Relaxed structures from a DFT study of CO2 adsorbed on bare α-quartz SiO2(0001), closed by siloxane bridges

They can include metastable forms and reference structures, such as a clean host or a free molecule. Learned potentials proposed many of the starting structures, and made any amorphous part.

A slab (CH14O79Si35), relaxed in r2SCAN+rVV10 with the first 56 atoms held:
129
Lattice="12.8783 0 0 -6.4392 11.153 0 0 0 25" pbc="T T F"
O 4.898 0.035 5
H 0.004 0.703 5.009
O 0.299 1.628 5
H 8.283 2.296 5.009
O 8.578 3.221 5
H 3.683 3.89 5.009
O 3.978 4.815 5
H -0.916 5.483 5.009
O -0.621 6.408 5
H 7.363 7.076 5.009
O 7.658 8.001 5
H 2.764 8.669 5.009
O 3.058 9.595 5
H -1.836 10.263 5.009
H 6.634 0.006 5.192
H 2.035 1.599 5.192
H 10.314 3.192 5.192
H 5.714 4.786 5.192
H 1.115 6.379 5.192
H -3.485 7.972 5.192
H 4.794 9.565 5.192
O 7.541 0.274 5.441
O 2.942 1.867 5.441
O -1.658 3.46 5.441
O 6.621 5.053 5.441
O 2.022 6.647 5.441
O -2.578 8.24 5.441
O 5.701 9.833 5.441
Si 4.106 0.968 6.098
Si -0.493 2.562 6.098
Si 7.786 4.155 6.098
Si 3.187 5.748 6.098
Si -1.413 7.341 6.098
Si 6.866 8.935 6.098
Si 2.267 10.528 6.098
O 9.677 0.513 6.697
O 5.077 2.107 6.697
O 0.478 3.7 6.697
O 8.757 5.293 6.697
O 4.157 6.887 6.697
O -0.442 8.48 6.697
O -5.042 10.073 6.697
O -0.869 1.538 7.291
O 7.41 3.131 7.291
O 2.81 4.724 7.291
O -1.789 6.317 7.291
O 6.49 7.911 7.291
O 1.891 9.504 7.291
O -2.709 11.097 7.291
Si 10.744 0.739 7.89
Si 6.144 2.333 7.89
Si 1.545 3.926 7.89
Si -3.054 5.519 7.89
Si 5.224 7.113 7.89
Si 0.625 8.706 7.89
Si -3.974 10.299 7.89
O 6.543 0.881 8.459
O 1.945 2.474 8.458
O 10.223 4.067 8.457
O 5.626 5.661 8.456
O 1.031 7.254 8.454
O -3.574 8.847 8.457
O 4.707 10.441 8.458
O 10.147 1.572 9.131
O 5.552 3.17 9.133
O 0.953 4.762 9.133
O -3.643 6.355 9.134
O 4.635 7.948 9.134
O 0.035 9.541 9.134
O -4.569 11.133 9.132
Si 1.861 1.479 9.717
Si 10.137 3.072 9.717
Si 5.543 4.67 9.718
Si 0.943 6.263 9.715
Si -3.656 7.855 9.719
Si 4.624 9.448 9.719
Si 0.024 11.041 9.72
O 7.708 0.24 10.689
O 0.552 1.588 10.67
O 3.106 1.827 10.686
O 8.826 3.18 10.667
O -1.495 3.417 10.686
O 4.23 4.782 10.667
O 6.786 5.022 10.69
O -0.369 6.38 10.662
O 2.187 6.611 10.688
O 7.91 7.96 10.669
O -2.413 8.212 10.689
O 3.313 9.552 10.67
O 5.868 9.804 10.69
O -1.287 11.145 10.671
Si 7.836 0.317 12.305
Si 0.511 1.435 12.294
Si 3.241 1.907 12.3
Si 8.789 3.027 12.293
Si -1.365 3.503 12.3
Si 4.192 4.619 12.291
Si 6.914 5.097 12.305
Si -0.411 6.215 12.286
Si 2.314 6.688 12.302
Si 7.869 7.806 12.294
Si -2.285 8.284 12.304
Si 3.27 9.397 12.294
Si 5.995 9.878 12.305
Si -1.327 10.99 12.296
O 8.867 1.475 12.706
O 4.277 3.064 12.684
O -0.328 4.661 12.68
O 7.945 6.254 12.708
O 3.345 7.844 12.707
O -1.252 9.438 12.71
O -5.852 11.036 12.709
O 3.764 0.492 12.856
O 6.382 0.595 12.936
O -0.832 2.092 12.859
O 1.786 2.192 12.934
O 7.443 3.682 12.856
O 10.061 3.786 12.931
O 2.841 5.27 12.856
O 5.459 5.379 12.935
O -1.757 6.866 12.851
O 0.861 6.967 12.934
O 6.523 8.463 12.856
O -3.739 8.564 12.935
O 1.925 10.054 12.856
O 4.541 10.155 12.936
C 1.909 3.755 15.442
O 0.778 4.011 15.426
O 3.041 3.499 15.472

A slab (CH14O79Si35), relaxed in r2SCAN+rVV10 with the first 56 atoms held:
129
Lattice="12.8783 0 0 -6.4392 11.153 0 0 0 25" pbc="T T F"
O 4.898 0.035 5
H 0.004 0.703 5.009
O 0.299 1.628 5
H 8.283 2.296 5.009
O 8.578 3.221 5
H 3.683 3.89 5.009
O 3.978 4.815 5
H -0.916 5.483 5.009
O -0.621 6.408 5
H 7.363 7.076 5.009
O 7.658 8.001 5
H 2.764 8.669 5.009
O 3.058 9.595 5
H -1.836 10.263 5.009
H 6.634 0.006 5.192
H 2.035 1.599 5.192
H 10.314 3.192 5.192
H 5.714 4.786 5.192
H 1.115 6.379 5.192
H -3.485 7.972 5.192
H 4.794 9.565 5.192
O 7.541 0.274 5.441
O 2.942 1.867 5.441
O -1.658 3.46 5.441
O 6.621 5.053 5.441
O 2.022 6.647 5.441
O -2.578 8.24 5.441
O 5.701 9.833 5.441
Si 4.106 0.968 6.098
Si -0.493 2.562 6.098
Si 7.786 4.155 6.098
Si 3.187 5.748 6.098
Si -1.413 7.341 6.098
Si 6.866 8.935 6.098
Si 2.267 10.528 6.098
O 9.677 0.513 6.697
O 5.077 2.107 6.697
O 0.478 3.7 6.697
O 8.757 5.293 6.697
O 4.157 6.887 6.697
O -0.442 8.48 6.697
O -5.042 10.073 6.697
O -0.869 1.538 7.291
O 7.41 3.131 7.291
O 2.81 4.724 7.291
O -1.789 6.317 7.291
O 6.49 7.911 7.291
O 1.891 9.504 7.291
O -2.709 11.097 7.291
Si 10.744 0.739 7.89
Si 6.144 2.333 7.89
Si 1.545 3.926 7.89
Si -3.054 5.519 7.89
Si 5.224 7.113 7.89
Si 0.625 8.706 7.89
Si -3.974 10.299 7.89
O 6.542 0.88 8.457
O 1.947 2.474 8.456
O 10.23 4.067 8.453
O 5.624 5.661 8.457
O 1.026 7.254 8.458
O -3.575 8.847 8.459
O 4.705 10.44 8.457
O 10.152 1.575 9.133
O 5.555 3.169 9.134
O 0.956 4.761 9.134
O -3.644 6.353 9.134
O 4.629 7.947 9.132
O 0.028 9.54 9.131
O -4.566 11.135 9.133
Si 1.863 1.483 9.719
Si 10.143 3.076 9.715
Si 5.542 4.669 9.719
Si 0.945 6.261 9.719
Si -3.655 7.854 9.72
Si 4.621 9.446 9.717
Si 0.018 11.039 9.717
O 7.703 0.231 10.686
O 0.55 1.595 10.667
O 3.106 1.835 10.691
O 8.83 3.194 10.661
O -1.492 3.425 10.688
O 4.23 4.773 10.669
O 6.785 5.026 10.689
O -0.367 6.365 10.67
O 2.188 6.618 10.69
O 7.912 7.958 10.671
O -2.411 8.207 10.69
O 3.311 9.555 10.67
O 5.865 9.794 10.687
O -1.293 11.146 10.668
Si 7.834 0.317 12.301
Si 0.512 1.432 12.292
Si 3.233 1.911 12.306
Si 8.787 3.029 12.285
Si -1.366 3.502 12.302
Si 4.189 4.62 12.294
Si 6.913 5.097 12.305
Si -0.41 6.211 12.294
Si 2.315 6.692 12.305
Si 7.871 7.803 12.297
Si -2.283 8.284 12.305
Si 3.27 9.401 12.294
Si 6 9.874 12.301
Si -1.33 10.994 12.294
O 8.87 1.475 12.68
O 4.264 3.068 12.708
O -0.334 4.658 12.707
O 7.946 6.252 12.71
O 3.346 7.85 12.709
O -1.252 9.441 12.707
O -5.843 11.03 12.686
O 3.763 0.496 12.857
O 6.381 0.6 12.931
O -0.84 2.083 12.857
O 1.779 2.192 12.935
O 7.441 3.679 12.851
O 10.059 3.781 12.933
O 2.843 5.277 12.856
O 5.459 5.377 12.936
O -1.755 6.867 12.856
O 0.861 6.969 12.936
O 6.523 8.459 12.857
O -3.737 8.562 12.936
O 1.927 10.058 12.859
O 4.545 10.159 12.935
C 11.09 0.563 15.438
O 9.956 0.807 15.419
O 12.224 0.319 15.473

A slab (CH14O79Si35), relaxed in r2SCAN+rVV10 with the first 56 atoms held:
129
Lattice="12.8783 0 0 -6.4392 11.153 0 0 0 25" pbc="T T F"
O 4.898 0.035 5
H 0.004 0.703 5.009
O 0.299 1.628 5
H 8.283 2.296 5.009
O 8.578 3.221 5
H 3.683 3.89 5.009
O 3.978 4.815 5
H -0.916 5.483 5.009
O -0.621 6.408 5
H 7.363 7.076 5.009
O 7.658 8.001 5
H 2.764 8.669 5.009
O 3.058 9.595 5
H -1.836 10.263 5.009
H 6.634 0.006 5.192
H 2.035 1.599 5.192
H 10.314 3.192 5.192
H 5.714 4.786 5.192
H 1.115 6.379 5.192
H -3.485 7.972 5.192
H 4.794 9.565 5.192
O 7.541 0.274 5.441
O 2.942 1.867 5.441
O -1.658 3.46 5.441
O 6.621 5.053 5.441
O 2.022 6.647 5.441
O -2.578 8.24 5.441
O 5.701 9.833 5.441
Si 4.106 0.968 6.098
Si -0.493 2.562 6.098
Si 7.786 4.155 6.098
Si 3.187 5.748 6.098
Si -1.413 7.341 6.098
Si 6.866 8.935 6.098
Si 2.267 10.528 6.098
O 9.677 0.513 6.697
O 5.077 2.107 6.697
O 0.478 3.7 6.697
O 8.757 5.293 6.697
O 4.157 6.887 6.697
O -0.442 8.48 6.697
O -5.042 10.073 6.697
O -0.869 1.538 7.291
O 7.41 3.131 7.291
O 2.81 4.724 7.291
O -1.789 6.317 7.291
O 6.49 7.911 7.291
O 1.891 9.504 7.291
O -2.709 11.097 7.291
Si 10.744 0.739 7.89
Si 6.144 2.333 7.89
Si 1.545 3.926 7.89
Si -3.054 5.519 7.89
Si 5.224 7.113 7.89
Si 0.625 8.706 7.89
Si -3.974 10.299 7.89
O 6.544 0.881 8.459
O 1.945 2.474 8.457
O 10.222 4.066 8.456
O 5.627 5.661 8.455
O 1.031 7.255 8.455
O -3.573 8.847 8.457
O 4.707 10.44 8.458
O 10.147 1.572 9.131
O 5.553 3.17 9.133
O 0.953 4.762 9.133
O -3.643 6.355 9.134
O 4.636 7.948 9.135
O 0.035 9.541 9.134
O -4.569 11.133 9.132
Si 1.861 1.48 9.717
Si 10.136 3.071 9.716
Si 5.543 4.67 9.717
Si 0.944 6.263 9.716
Si -3.656 7.855 9.719
Si 4.624 9.448 9.72
Si 0.024 11.04 9.72
O 7.707 0.24 10.69
O 0.551 1.588 10.67
O 3.105 1.828 10.687
O 8.825 3.179 10.667
O -1.496 3.417 10.685
O 4.23 4.784 10.666
O 6.786 5.022 10.689
O -0.368 6.38 10.663
O 2.189 6.61 10.689
O 7.91 7.96 10.668
O -2.413 8.212 10.689
O 3.312 9.551 10.67
O 5.867 9.805 10.69
O -1.287 11.145 10.671
Si 7.835 0.317 12.305
Si 0.51 1.436 12.294
Si 3.24 1.909 12.3
Si 8.788 3.027 12.292
Si -1.366 3.504 12.299
Si 4.194 4.62 12.29
Si 6.914 5.098 12.304
Si -0.411 6.215 12.287
Si 2.314 6.688 12.303
Si 7.869 7.807 12.293
Si -2.285 8.284 12.305
Si 3.27 9.397 12.294
Si 5.995 9.88 12.305
Si -1.328 10.991 12.296
O 8.866 1.475 12.706
O 4.278 3.065 12.682
O -0.329 4.66 12.68
O 7.945 6.255 12.707
O 3.346 7.844 12.707
O -1.253 9.44 12.71
O -5.853 11.038 12.71
O 3.763 0.494 12.857
O 6.382 0.596 12.936
O -0.833 2.092 12.859
O 1.785 2.195 12.934
O 7.442 3.683 12.855
O 10.06 3.786 12.93
O 2.843 5.27 12.859
O 5.46 5.381 12.934
O -1.757 6.867 12.852
O 0.862 6.966 12.935
O 6.523 8.463 12.856
O -3.739 8.565 12.935
O 1.924 10.054 12.856
O 4.541 10.156 12.936
C 1.982 3.877 15.437
O 0.884 4.248 15.421
O 3.082 3.506 15.468

A slab (CH14O79Si35), relaxed in r2SCAN+rVV10 with the first 56 atoms held:
129
Lattice="12.8783 0 0 -6.4392 11.153 0 0 0 25" pbc="T T F"
O 4.898 0.035 5
H 0.004 0.703 5.009
O 0.299 1.628 5
H 8.283 2.296 5.009
O 8.578 3.221 5
H 3.683 3.89 5.009
O 3.978 4.815 5
H -0.916 5.483 5.009
O -0.621 6.408 5
H 7.363 7.076 5.009
O 7.658 8.001 5
H 2.764 8.669 5.009
O 3.058 9.595 5
H -1.836 10.263 5.009
H 6.634 0.006 5.192
H 2.035 1.599 5.192
H 10.314 3.192 5.192
H 5.714 4.786 5.192
H 1.115 6.379 5.192
H -3.485 7.972 5.192
H 4.794 9.565 5.192
O 7.541 0.274 5.441
O 2.942 1.867 5.441
O -1.658 3.46 5.441
O 6.621 5.053 5.441
O 2.022 6.647 5.441
O -2.578 8.24 5.441
O 5.701 9.833 5.441
Si 4.106 0.968 6.098
Si -0.493 2.562 6.098
Si 7.786 4.155 6.098
Si 3.187 5.748 6.098
Si -1.413 7.341 6.098
Si 6.866 8.935 6.098
Si 2.267 10.528 6.098
O 9.677 0.513 6.697
O 5.077 2.107 6.697
O 0.478 3.7 6.697
O 8.757 5.293 6.697
O 4.157 6.887 6.697
O -0.442 8.48 6.697
O -5.042 10.073 6.697
O -0.869 1.538 7.291
O 7.41 3.131 7.291
O 2.81 4.724 7.291
O -1.789 6.317 7.291
O 6.49 7.911 7.291
O 1.891 9.504 7.291
O -2.709 11.097 7.291
Si 10.744 0.739 7.89
Si 6.144 2.333 7.89
Si 1.545 3.926 7.89
Si -3.054 5.519 7.89
Si 5.224 7.113 7.89
Si 0.625 8.706 7.89
Si -3.974 10.299 7.89
O 6.543 0.88 8.457
O 1.946 2.473 8.454
O 10.222 4.066 8.455
O 5.625 5.66 8.454
O 1.02 7.252 8.456
O -3.575 8.846 8.457
O 4.702 10.439 8.456
O 10.16 1.575 9.137
O 5.554 3.167 9.134
O 0.957 4.76 9.136
O -3.645 6.354 9.134
O 4.633 7.947 9.134
O 0.035 9.541 9.134
O -4.563 11.134 9.134
Si 1.861 1.482 9.716
Si 10.142 3.077 9.72
Si 5.541 4.668 9.716
Si 0.941 6.26 9.719
Si -3.658 7.854 9.718
Si 4.619 9.447 9.719
Si 0.02 11.041 9.719
O 7.701 0.244 10.69
O 0.548 1.588 10.664
O 3.102 1.839 10.689
O 8.828 3.178 10.669
O -1.497 3.446 10.691
O 4.227 4.772 10.663
O 6.784 5.024 10.687
O -0.374 6.356 10.668
O 2.181 6.624 10.688
O 7.907 7.959 10.667
O -2.415 8.209 10.689
O 3.307 9.553 10.669
O 5.863 9.803 10.688
O -1.294 11.146 10.668
Si 7.827 0.319 12.306
Si 0.501 1.432 12.288
Si 3.226 1.915 12.304
Si 8.781 3.026 12.294
Si -1.375 3.505 12.307
Si 4.182 4.622 12.288
Si 6.907 5.099 12.303
Si -0.417 6.213 12.292
Si 2.308 6.694 12.304
Si 7.863 7.806 12.292
Si -2.291 8.285 12.304
Si 3.265 9.4 12.294
Si 5.989 9.879 12.303
Si -1.338 10.995 12.293
O 8.857 1.476 12.71
O 4.256 3.071 12.709
O -0.342 4.662 12.723
O 7.939 6.255 12.707
O 3.34 7.849 12.71
O -1.262 9.443 12.709
O -5.855 11.035 12.703
O -0.853 2.08 12.836
O 2.832 5.273 12.842
O 3.754 0.498 12.854
O 6.372 0.599 12.934
O 1.769 2.197 12.934
O 7.433 3.682 12.852
O 10.05 3.787 12.937
O 5.452 5.38 12.93
O -1.763 6.868 12.854
O 0.852 6.975 12.93
O 6.517 8.462 12.853
O -3.745 8.564 12.934
O 1.917 10.056 12.855
O 4.536 10.159 12.933
O -0.052 3.264 15.536
C 0.673 4.171 15.534
O 1.393 5.081 15.544
